Relaxed crystal structures

PaBi (Fm-3m), no spin, relaxed in r2SCAN:
{"group": "Fm-3m", "cell": {"a": 6.297}, "sites": [["Pa", "4a", 0, 0, 0], ["Bi", "4b", 0.5, 0.5, 0.5]]}

PaH (Fm-3m), relaxed in PBEsol:
{"group": "Fm-3m", "cell": {"a": 4.842}, "sites": [["Pa", "4a", 0, 0, 0], ["H", "4b", 0.5, 0.5, 0.5]]}

LuTe (Fm-3m), relaxed in PBEsol:
{"group": "Fm-3m", "cell": {"a": 5.951}, "sites": [["Lu", "4a", 0, 0, 0], ["Te", "4b", 0.5, 0.5, 0.5]]}
